Relaxed surfaces of Ta5S8 (C2/m)

Miller indices refer to the conventional cell with roughly a = 26.0 Å, b = 3.3 Å, c = 5.8 Å, beta = 101.5°. A slab's termination, or an adsorbate's site, needn't be the most stable one. Unless it was free, the lattice is the bulk crystal's, which may come from another functional.

A (100) slab (16 S and 10 Ta atoms), relaxed in r2SCAN with the first 14 atoms held:
26
Lattice="5.7469 0 0 0.0001 6.5217 0 0 0 24.4343" pbc="T T F"
S 3.92 0 6.189
S 1.051 1.63 6.208
S 3.92 3.261 6.189
S 1.051 4.891 6.208
Ta 0.063 0 7.744
Ta 0.063 3.261 7.744
Ta 2.981 1.631 7.77
Ta 2.981 4.891 7.77
S 3.913 0 9.378
S 1.077 1.63 9.401
S 3.913 3.261 9.378
S 1.077 4.891 9.401
Ta 0 0 10.967
Ta 0 3.261 10.967
S 4.671 1.63 12.545
S 4.671 4.891 12.545
S 1.829 0 12.571
S 1.829 3.261 12.571
Ta 5.679 0 14.202
Ta 2.765 1.631 14.174
Ta 5.679 3.261 14.202
Ta 2.765 4.892 14.174
S 4.693 1.63 15.737
S 4.693 4.891 15.737
S 1.824 0 15.755
S 1.824 3.261 15.755

A (100) slab with H added as an adsorbate (1 H, 32 S and 20 Ta atoms), relaxed in r2SCAN with the first 28 atoms held:
53
Lattice="-5.7468 6.5217 0 -5.747 -6.5217 0 0 0 24.4343" pbc="T T F"
S -4.696 -4.891 6.208
S -7.574 -3.261 6.189
S -4.696 -1.631 6.208
S -7.574 0 6.189
S -1.827 0 6.189
S -4.696 1.63 6.208
S -7.574 3.261 6.189
S -4.696 4.891 6.208
Ta -5.684 -3.261 7.744
Ta -11.431 0 7.744
Ta -5.684 0 7.744
Ta -5.684 3.261 7.744
Ta -8.513 -1.63 7.77
Ta -2.766 -1.63 7.77
Ta -8.513 1.631 7.77
Ta -2.766 1.631 7.77
S -4.67 -4.891 9.401
S -7.581 -3.261 9.378
S -4.67 -1.63 9.401
S -7.581 0 9.378
S -1.834 0 9.378
S -4.67 1.63 9.401
S -7.581 3.261 9.378
S -4.67 4.891 9.401
Ta -5.747 -3.261 10.967
Ta -5.747 0 10.967
Ta 0 0 10.967
Ta -5.747 3.261 10.967
S -6.826 -4.898 12.54
S -6.826 1.637 12.54
S -6.812 4.891 12.549
S -3.891 -3.258 12.555
S -6.809 -1.63 12.59
S -9.653 0.008 12.56
S -3.89 -0.002 12.555
S -3.906 3.253 12.56
Ta -5.768 -3.312 14.186
Ta -8.772 -1.63 14.163
Ta -2.969 -1.63 14.166
Ta -0.05 0.002 14.198
Ta -5.767 0.052 14.185
Ta -8.724 1.633 14.17
Ta -2.977 1.629 14.169
Ta -5.797 3.259 14.197
S -6.792 -4.899 15.741
S -6.79 -1.629 15.65
S -6.792 1.638 15.741
S -6.787 4.891 15.736
S -3.899 -3.259 15.761
S -9.662 0.007 15.765
S -3.899 -0.001 15.76
S -3.915 3.255 15.764
H -6.794 -1.625 17.003

A (100) slab with H added as an adsorbate (1 H, 32 S and 20 Ta atoms), relaxed in r2SCAN with the first 28 atoms held:
53
Lattice="-5.7468 6.5217 0 -5.747 -6.5217 0 0 0 24.4343" pbc="T T F"
S -4.696 -4.891 6.208
S -7.574 -3.261 6.189
S -4.696 -1.631 6.208
S -7.574 0 6.189
S -1.827 0 6.189
S -4.696 1.63 6.208
S -7.574 3.261 6.189
S -4.696 4.891 6.208
Ta -5.684 -3.261 7.744
Ta -11.431 0 7.744
Ta -5.684 0 7.744
Ta -5.684 3.261 7.744
Ta -8.513 -1.63 7.77
Ta -2.766 -1.63 7.77
Ta -8.513 1.631 7.77
Ta -2.766 1.631 7.77
S -4.67 -4.891 9.401
S -7.581 -3.261 9.378
S -4.67 -1.63 9.401
S -7.581 0 9.378
S -1.834 0 9.378
S -4.67 1.63 9.401
S -7.581 3.261 9.378
S -4.67 4.891 9.401
Ta -5.747 -3.261 10.967
Ta -5.747 0 10.967
Ta 0 0 10.967
Ta -5.747 3.261 10.967
S -6.879 -4.891 12.507
S -3.891 -3.218 12.55
S -6.824 -1.632 12.547
S -9.638 -0.042 12.549
S -6.826 1.63 12.542
S -6.824 4.893 12.546
S -3.918 0.004 12.575
S -3.918 3.258 12.575
H -4.885 -4.892 14.068
Ta -5.821 -3.244 14.202
Ta -8.721 -1.641 14.18
Ta -2.975 -1.619 14.18
Ta -5.816 0 14.195
Ta -0.072 -0.018 14.202
Ta -8.72 1.63 14.178
Ta -2.99 1.631 14.179
Ta -5.816 3.262 14.196
S -6.795 -1.63 15.745
S -6.804 1.63 15.736
S -6.796 4.89 15.745
S -6.819 -4.893 15.756
S -3.912 -3.241 15.777
S -9.659 -0.02 15.778
S -3.929 0.002 15.761
S -3.929 3.259 15.761

A (100) slab (32 S and 20 Ta atoms), relaxed in r2SCAN with the first 28 atoms held:
52
Lattice="-5.7468 6.5217 0 -5.747 -6.5217 0 0 0 24.4343" pbc="T T F"
S -4.696 -4.891 6.208
S -7.574 -3.261 6.189
S -4.696 -1.631 6.208
S -7.574 0 6.189
S -1.827 0 6.189
S -4.696 1.63 6.208
S -7.574 3.261 6.189
S -4.696 4.891 6.208
Ta -5.684 -3.261 7.744
Ta -11.431 0 7.744
Ta -5.684 0 7.744
Ta -5.684 3.261 7.744
Ta -8.513 -1.63 7.77
Ta -2.766 -1.63 7.77
Ta -8.513 1.631 7.77
Ta -2.766 1.631 7.77
S -4.67 -4.891 9.401
S -7.581 -3.261 9.378
S -4.67 -1.63 9.401
S -7.581 0 9.378
S -1.834 0 9.378
S -4.67 1.63 9.401
S -7.581 3.261 9.378
S -4.67 4.891 9.401
Ta -5.747 -3.261 10.967
Ta -5.747 0 10.967
Ta 0 0 10.967
Ta -5.747 3.261 10.967
S -6.826 -4.891 12.542
S -6.826 -1.631 12.543
S -6.826 1.63 12.542
S -6.826 4.891 12.543
S -3.92 -3.261 12.571
S -9.667 0 12.571
S -3.92 0 12.571
S -3.92 3.261 12.571
Ta -5.816 -3.261 14.201
Ta -8.73 -1.631 14.174
Ta -2.983 -1.631 14.175
Ta -5.816 0 14.201
Ta -0.07 0 14.201
Ta -8.731 1.63 14.175
Ta -2.984 1.63 14.174
Ta -5.816 3.261 14.201
S -6.804 -4.892 15.737
S -6.803 -1.631 15.737
S -6.803 1.631 15.737
S -6.803 4.891 15.737
S -3.926 -3.261 15.755
S -9.673 0 15.755
S -3.926 0 15.755
S -3.926 3.261 15.755

A (100) slab with C added as an adsorbate (1 C, 16 S and 10 Ta atoms), relaxed in RPBE with the first 14 atoms held:
27
Lattice="5.7469 0 0 0.0001 6.5217 0 0 0 24.4949" pbc="T T F"
S 3.921 0 6.161
S 1.05 1.63 6.184
S 3.921 3.261 6.161
S 1.05 4.891 6.184
Ta 0.061 0 7.748
Ta 0.061 3.261 7.748
Ta 2.983 1.631 7.768
Ta 2.983 4.891 7.768
S 3.907 0 9.41
S 1.083 1.63 9.427
S 3.907 3.261 9.41
S 1.083 4.891 9.427
Ta 0 0 10.997
Ta 0 3.261 10.997
S 4.695 1.631 12.648
S 4.69 4.892 12.65
S 1.841 3.291 12.68
S 1.841 6.491 12.68
Ta 2.775 1.63 14.214
Ta 5.689 0.006 14.327
Ta 5.688 3.256 14.327
Ta 2.834 4.891 14.319
S 4.754 4.892 15.926
S 1.863 0.029 15.996
S 4.654 1.63 15.994
S 1.862 3.233 15.995
C 2.801 1.631 16.471

A (100) slab with C added as an adsorbate (1 C, 16 S and 10 Ta atoms), relaxed in RPBE with the first 14 atoms held:
27
Lattice="5.7469 0 0 0.0001 6.5217 0 0 0 24.4949" pbc="T T F"
S 3.921 0 6.161
S 1.05 1.63 6.184
S 3.921 3.261 6.161
S 1.05 4.891 6.184
Ta 0.061 0 7.748
Ta 0.061 3.261 7.748
Ta 2.983 1.631 7.768
Ta 2.983 4.891 7.768
S 3.907 0 9.41
S 1.083 1.63 9.427
S 3.907 3.261 9.41
S 1.083 4.891 9.427
Ta 0 0 10.997
Ta 0 3.261 10.997
S 2.015 0 12.514
S 4.727 1.645 12.641
S 4.727 4.877 12.641
S 1.864 3.261 12.681
Ta 0.285 0 14.25
Ta 5.731 3.261 14.304
Ta 2.707 1.632 14.352
Ta 2.707 4.89 14.352
C 4.166 0 15.022
S 4.654 1.54 15.954
S 1.784 3.261 15.964
S 4.654 4.982 15.954
S 1.723 0 16.104

A (100) slab (16 S and 10 Ta atoms), relaxed in RPBE with the first 14 atoms held:
26
Lattice="5.7469 0 0 0.0001 6.5217 0 0 0 24.4949" pbc="T T F"
S 3.921 0 6.161
S 1.05 1.63 6.184
S 3.921 3.261 6.161
S 1.05 4.891 6.184
Ta 0.061 0 7.748
Ta 0.061 3.261 7.748
Ta 2.983 1.631 7.768
Ta 2.983 4.891 7.768
S 3.907 0 9.41
S 1.083 1.63 9.427
S 3.907 3.261 9.41
S 1.083 4.891 9.427
Ta 0 0 10.997
Ta 0 3.261 10.997
S 1.827 -0.001 12.638
S 4.671 1.631 12.608
S 1.827 3.262 12.638
S 4.671 4.892 12.609
Ta 5.68 0.001 14.284
Ta 2.765 1.63 14.263
Ta 5.68 3.26 14.284
Ta 2.766 4.891 14.264
S 4.695 1.63 15.849
S 4.698 4.892 15.849
S 1.826 0 15.871
S 1.826 3.261 15.87

A (100) slab with H added as an adsorbate (1 H, 16 S and 10 Ta atoms), relaxed in RPBE with the first 14 atoms held:
27
Lattice="5.7469 0 0 0.0001 6.5217 0 0 0 24.4949" pbc="T T F"
S 3.921 0 6.161
S 1.05 1.63 6.184
S 3.921 3.261 6.161
S 1.05 4.891 6.184
Ta 0.061 0 7.748
Ta 0.061 3.261 7.748
Ta 2.983 1.631 7.768
Ta 2.983 4.891 7.768
S 3.907 0 9.41
S 1.083 1.63 9.427
S 3.907 3.261 9.41
S 1.083 4.891 9.427
Ta 0 0 10.997
Ta 0 3.261 10.997
S 1.866 3.267 12.627
S 4.673 4.891 12.608
S 1.866 6.515 12.627
S 4.698 1.63 12.656
Ta 2.74 1.63 14.264
Ta 5.741 3.309 14.284
Ta 2.786 4.891 14.275
Ta 5.74 6.473 14.284
S 4.722 1.63 15.767
S 1.855 3.268 15.899
S 4.717 4.891 15.872
S 1.855 6.514 15.899
H 4.756 1.628 17.131

A (100) slab with H added as an adsorbate (1 H, 16 S and 10 Ta atoms), relaxed in RPBE with the first 14 atoms held:
27
Lattice="5.7469 0 0 0.0001 6.5217 0 0 0 24.4949" pbc="T T F"
S 3.921 0 6.161
S 1.05 1.63 6.184
S 3.921 3.261 6.161
S 1.05 4.891 6.184
Ta 0.061 0 7.748
Ta 0.061 3.261 7.748
Ta 2.983 1.631 7.768
Ta 2.983 4.891 7.768
S 3.907 0 9.41
S 1.083 1.63 9.427
S 3.907 3.261 9.41
S 1.083 4.891 9.427
Ta 0 0 10.997
Ta 0 3.261 10.997
S 4.662 1.635 12.62
S 4.667 4.888 12.617
S 1.837 3.255 12.653
S 1.831 6.514 12.66
Ta 5.658 0.005 14.284
Ta 2.765 1.625 14.275
Ta 5.683 3.263 14.29
Ta 2.784 4.88 14.275
S 4.715 1.635 15.867
S 1.814 3.273 15.889
S 4.696 4.885 15.868
S 1.746 6.385 15.978
H 2.457 1.116 16.21

A (100) slab with H added as an adsorbate (1 H, 16 S and 10 Ta atoms), relaxed in RPBE with the first 14 atoms held:
27
Lattice="5.7469 0 0 0.0001 6.5217 0 0 0 24.4949" pbc="T T F"
S 3.921 0 6.161
S 1.05 1.63 6.184
S 3.921 3.261 6.161
S 1.05 4.891 6.184
Ta 0.061 0 7.748
Ta 0.061 3.261 7.748
Ta 2.983 1.631 7.768
Ta 2.983 4.891 7.768
S 3.907 0 9.41
S 1.083 1.63 9.427
S 3.907 3.261 9.41
S 1.083 4.891 9.427
Ta 0 0 10.997
Ta 0 3.261 10.997
S 4.615 1.63 12.565
S 1.852 3.297 12.624
S 4.663 4.891 12.606
S 1.852 6.485 12.624
H 0.857 1.63 14.162
Ta 2.775 1.63 14.276
Ta 5.668 3.282 14.284
Ta 2.778 4.891 14.277
Ta 5.668 6.5 14.284
S 4.677 1.63 15.869
S 1.828 3.275 15.898
S 4.703 4.891 15.867
S 1.828 6.507 15.898

A (100) slab with OH added as an adsorbate (1 H, 1 O, 16 S and 10 Ta atoms), relaxed in RPBE with the first 14 atoms held:
28
Lattice="5.7469 0 0 0.0001 6.5217 0 0 0 24.4949" pbc="T T F"
S 3.921 0 6.161
S 1.05 1.63 6.184
S 3.921 3.261 6.161
S 1.05 4.891 6.184
Ta 0.061 0 7.748
Ta 0.061 3.261 7.748
Ta 2.983 1.631 7.768
Ta 2.983 4.891 7.768
S 3.907 0 9.41
S 1.083 1.63 9.427
S 3.907 3.261 9.41
S 1.083 4.891 9.427
Ta 0 0 10.997
Ta 0 3.261 10.997
S 4.691 1.628 12.634
S 1.863 3.268 12.633
S 4.674 4.894 12.615
S 1.856 6.515 12.638
Ta 2.754 1.63 14.272
Ta 5.727 3.291 14.286
Ta 2.781 4.892 14.278
Ta 5.729 6.49 14.304
S 4.717 1.637 15.758
S 1.85 3.271 15.899
S 4.703 4.884 15.877
S 1.855 6.511 15.904
O 4.771 1.638 17.445
H 4.74 2.583 17.704

A (100) slab with Cl added as an adsorbate (1 Cl, 32 S and 20 Ta atoms), relaxed in r2SCAN with the first 28 atoms held:
53
Lattice="-5.7468 6.5217 0 -5.747 -6.5217 0 0 0 24.4343" pbc="T T F"
S -4.696 -4.891 6.208
S -7.574 -3.261 6.189
S -4.696 -1.631 6.208
S -7.574 0 6.189
S -1.827 0 6.189
S -4.696 1.63 6.208
S -7.574 3.261 6.189
S -4.696 4.891 6.208
Ta -5.684 -3.261 7.744
Ta -11.431 0 7.744
Ta -5.684 0 7.744
Ta -5.684 3.261 7.744
Ta -8.513 -1.63 7.77
Ta -2.766 -1.63 7.77
Ta -8.513 1.631 7.77
Ta -2.766 1.631 7.77
S -4.67 -4.891 9.401
S -7.581 -3.261 9.378
S -4.67 -1.63 9.401
S -7.581 0 9.378
S -1.834 0 9.378
S -4.67 1.63 9.401
S -7.581 3.261 9.378
S -4.67 4.891 9.401
Ta -5.747 -3.261 10.967
Ta -5.747 0 10.967
Ta 0 0 10.967
Ta -5.747 3.261 10.967
S -6.825 -1.635 12.542
S -6.825 4.896 12.542
S -6.814 -4.891 12.551
S -3.911 -3.251 12.571
S -9.658 -0.011 12.571
S -3.898 0.002 12.562
S -6.821 1.63 12.553
S -3.898 3.258 12.562
Ta -5.803 -3.26 14.206
Ta -8.723 -1.634 14.178
Ta -2.977 -1.627 14.178
Ta -5.785 -0.031 14.199
Ta -0.056 -0.001 14.205
Ta -8.752 1.63 14.176
Ta -2.97 1.63 14.172
Ta -5.785 3.291 14.199
S -6.793 1.63 15.648
S -6.789 -4.892 15.746
S -6.794 -1.637 15.745
S -6.794 4.897 15.745
S -3.918 -3.251 15.77
S -9.665 -0.01 15.77
S -3.904 0.002 15.764
S -3.904 3.258 15.764
Cl -6.78 1.63 17.732

A (100) slab with N added as an adsorbate (1 N, 32 S and 20 Ta atoms, net moment 1.7 μB), relaxed in r2SCAN with the first 28 atoms held:
53
Lattice="-5.7468 6.5217 0 -5.747 -6.5217 0 0 0 24.4343" pbc="T T F"
S -4.696 -4.891 6.208
S -7.574 -3.261 6.189
S -4.696 -1.631 6.208
S -7.574 0 6.189
S -1.827 0 6.189
S -4.696 1.63 6.208
S -7.574 3.261 6.189
S -4.696 4.891 6.208
Ta -5.684 -3.261 7.744
Ta -11.431 0 7.744
Ta -5.684 0 7.744
Ta -5.684 3.261 7.744
Ta -8.513 -1.63 7.77
Ta -2.766 -1.63 7.77
Ta -8.513 1.631 7.77
Ta -2.766 1.631 7.77
S -4.67 -4.891 9.401
S -7.581 -3.261 9.378
S -4.67 -1.63 9.401
S -7.581 0 9.378
S -1.834 0 9.378
S -4.67 1.63 9.401
S -7.581 3.261 9.378
S -4.67 4.891 9.401
Ta -5.747 -3.261 10.967
Ta -5.747 0 10.967
Ta 0 0 10.967
Ta -5.747 3.261 10.967
S -6.838 -4.9 12.539
S -6.838 -1.62 12.538
S -6.822 1.631 12.54
S -6.822 4.892 12.54
S -3.927 -3.26 12.616
S -9.666 -0.003 12.572
S -3.919 0.006 12.572
S -3.916 3.262 12.573
Ta -5.879 -3.259 14.191
Ta -8.733 -1.632 14.181
Ta -2.957 -1.592 14.171
Ta -5.815 -0.002 14.201
Ta -0.068 0.004 14.201
Ta -8.704 1.594 14.172
Ta -2.986 1.634 14.181
Ta -5.819 3.262 14.195
S -6.809 -4.897 15.749
S -3.941 -3.259 15.723
S -6.809 -1.622 15.749
S -6.793 1.63 15.744
S -6.793 4.895 15.744
S -9.675 -0.004 15.765
S -3.929 0.007 15.765
S -3.931 3.262 15.762
N -3.944 -3.254 17.287

A (100) slab with N added as an adsorbate (1 N, 32 S and 20 Ta atoms, net moment 0.1 μB), relaxed in r2SCAN with the first 28 atoms held:
53
Lattice="-5.7468 6.5217 0 -5.747 -6.5217 0 0 0 24.4343" pbc="T T F"
S -4.696 -4.891 6.208
S -7.574 -3.261 6.189
S -4.696 -1.631 6.208
S -7.574 0 6.189
S -1.827 0 6.189
S -4.696 1.63 6.208
S -7.574 3.261 6.189
S -4.696 4.891 6.208
Ta -5.684 -3.261 7.744
Ta -11.431 0 7.744
Ta -5.684 0 7.744
Ta -5.684 3.261 7.744
Ta -8.513 -1.63 7.77
Ta -2.766 -1.63 7.77
Ta -8.513 1.631 7.77
Ta -2.766 1.631 7.77
S -4.67 -4.891 9.401
S -7.581 -3.261 9.378
S -4.67 -1.63 9.401
S -7.581 0 9.378
S -1.834 0 9.378
S -4.67 1.63 9.401
S -7.581 3.261 9.378
S -4.67 4.891 9.401
Ta -5.747 -3.261 10.967
Ta -5.747 0 10.967
Ta 0 0 10.967
Ta -5.747 3.261 10.967
S -6.785 -4.933 12.535
S -6.785 -1.588 12.535
S -3.879 -0.1 12.53
S -9.626 0.1 12.53
S -3.887 3.261 12.493
S -6.79 1.65 12.561
S -6.79 4.872 12.561
S -3.985 -3.261 12.654
Ta -2.936 -1.679 14.205
Ta -8.709 -1.424 14.16
Ta -5.739 0.03 14.216
Ta -2.962 1.424 14.16
Ta -8.683 1.679 14.204
Ta -5.707 3.261 14.171
Ta -5.739 6.492 14.216
Ta -5.859 -3.261 14.406
N -8.027 -3.261 14.566
S -6.686 1.686 15.746
S -6.686 4.836 15.746
S -3.903 -3.261 15.845
S -3.863 -0.063 15.804
S -9.609 0.064 15.804
S -3.59 3.261 15.775
S -6.686 -5.102 15.872
S -6.686 -1.42 15.871

A (100) slab with S added as an adsorbate (33 S and 20 Ta atoms), relaxed in r2SCAN with the first 28 atoms held:
53
Lattice="-5.7468 6.5217 0 -5.747 -6.5217 0 0 0 24.4343" pbc="T T F"
S -4.696 -4.891 6.208
S -7.574 -3.261 6.189
S -4.696 -1.631 6.208
S -7.574 0 6.189
S -1.827 0 6.189
S -4.696 1.63 6.208
S -7.574 3.261 6.189
S -4.696 4.891 6.208
Ta -5.684 -3.261 7.744
Ta -11.431 0 7.744
Ta -5.684 0 7.744
Ta -5.684 3.261 7.744
Ta -8.513 -1.63 7.77
Ta -2.766 -1.63 7.77
Ta -8.513 1.631 7.77
Ta -2.766 1.631 7.77
S -4.67 -4.891 9.401
S -7.581 -3.261 9.378
S -4.67 -1.63 9.401
S -7.581 0 9.378
S -1.834 0 9.378
S -4.67 1.63 9.401
S -7.581 3.261 9.378
S -4.67 4.891 9.401
Ta -5.747 -3.261 10.967
Ta -5.747 0 10.967
Ta 0 0 10.967
Ta -5.747 3.261 10.967
S -6.836 -4.899 12.531
S -6.835 -1.623 12.532
S -6.824 1.631 12.534
S -6.823 4.891 12.534
S -3.929 -3.261 12.608
S -9.674 -0.005 12.571
S -3.927 0.005 12.571
S -3.92 3.261 12.576
Ta -5.863 -3.261 14.19
Ta -8.729 -1.631 14.177
Ta -2.958 -1.601 14.164
Ta -5.822 -0.003 14.202
Ta -0.075 0.002 14.202
Ta -8.705 1.601 14.165
Ta -2.982 1.631 14.177
Ta -5.825 3.261 14.199
S -6.802 -4.891 15.746
S -3.942 -3.26 15.725
S -6.802 -1.631 15.746
S -6.804 1.63 15.745
S -6.804 4.892 15.745
S -9.675 0.003 15.759
S -3.928 -0.003 15.759
S -3.93 3.261 15.758
S -3.948 -3.256 17.666

A (100) slab with N added as an adsorbate (1 N, 16 S and 10 Ta atoms), relaxed in RPBE with the first 14 atoms held:
27
Lattice="5.7469 0 0 0.0001 6.5217 0 0 0 24.4949" pbc="T T F"
S 3.921 0 6.161
S 1.05 1.63 6.184
S 3.921 3.261 6.161
S 1.05 4.891 6.184
Ta 0.061 0 7.748
Ta 0.061 3.261 7.748
Ta 2.983 1.631 7.768
Ta 2.983 4.891 7.768
S 3.907 0 9.41
S 1.083 1.63 9.427
S 3.907 3.261 9.41
S 1.083 4.891 9.427
Ta 0 0 10.997
Ta 0 3.261 10.997
S 1.817 0.001 12.642
S 4.652 1.624 12.578
S 4.651 4.901 12.578
S 1.817 3.261 12.694
Ta 5.671 0.002 14.289
Ta 2.797 1.603 14.262
Ta 5.61 3.263 14.275
Ta 2.795 4.92 14.262
S 1.817 0.001 15.881
S 4.689 1.628 15.869
S 1.749 3.263 15.887
S 4.687 4.899 15.868
N 1.797 3.264 17.416

A (100) slab with N added as an adsorbate (1 N, 16 S and 10 Ta atoms), relaxed in RPBE with the first 14 atoms held:
27
Lattice="5.7469 0 0 0.0001 6.5217 0 0 0 24.4949" pbc="T T F"
S 3.921 0 6.161
S 1.05 1.63 6.184
S 3.921 3.261 6.161
S 1.05 4.891 6.184
Ta 0.061 0 7.748
Ta 0.061 3.261 7.748
Ta 2.983 1.63 7.768
Ta 2.983 4.891 7.768
S 3.907 0 9.41
S 1.083 1.63 9.427
S 3.907 3.261 9.41
S 1.083 4.891 9.427
Ta 0 0 10.997
Ta 0 3.261 10.997
S 4.667 1.63 12.632
S 4.623 4.891 12.573
S 1.831 0.006 12.696
S 1.831 3.255 12.696
Ta 2.768 1.63 14.336
Ta 5.634 3.27 14.29
Ta 2.791 4.891 14.288
Ta 5.634 6.513 14.29
S 4.76 1.63 15.85
S 4.656 4.891 15.899
S 1.665 0.044 15.964
S 1.665 3.217 15.964
N 2.207 1.63 16.583

A (100) slab with N added as an adsorbate (1 N, 16 S and 10 Ta atoms), relaxed in RPBE with the first 14 atoms held:
27
Lattice="5.7469 0 0 0.0001 6.5217 0 0 0 24.4949" pbc="T T F"
S 3.921 0 6.161
S 1.05 1.63 6.184
S 3.921 3.261 6.161
S 1.05 4.891 6.184
Ta 0.061 0 7.748
Ta 0.061 3.261 7.748
Ta 2.983 1.631 7.768
Ta 2.983 4.891 7.768
S 3.907 0 9.41
S 1.083 1.63 9.427
S 3.907 3.261 9.41
S 1.083 4.891 9.427
Ta 0 0 10.997
Ta 0 3.261 10.997
S 1.88 0 12.57
S 4.652 1.662 12.57
S 4.652 4.86 12.57
S 1.82 3.261 12.718
Ta 0.014 0 14.238
Ta 5.606 3.261 14.27
Ta 2.662 1.621 14.437
Ta 2.662 4.901 14.437
N 3.93 0 14.771
S 1.63 3.261 15.932
S 1.525 0 16.085
S 4.448 2.192 16.223
S 4.448 4.33 16.223
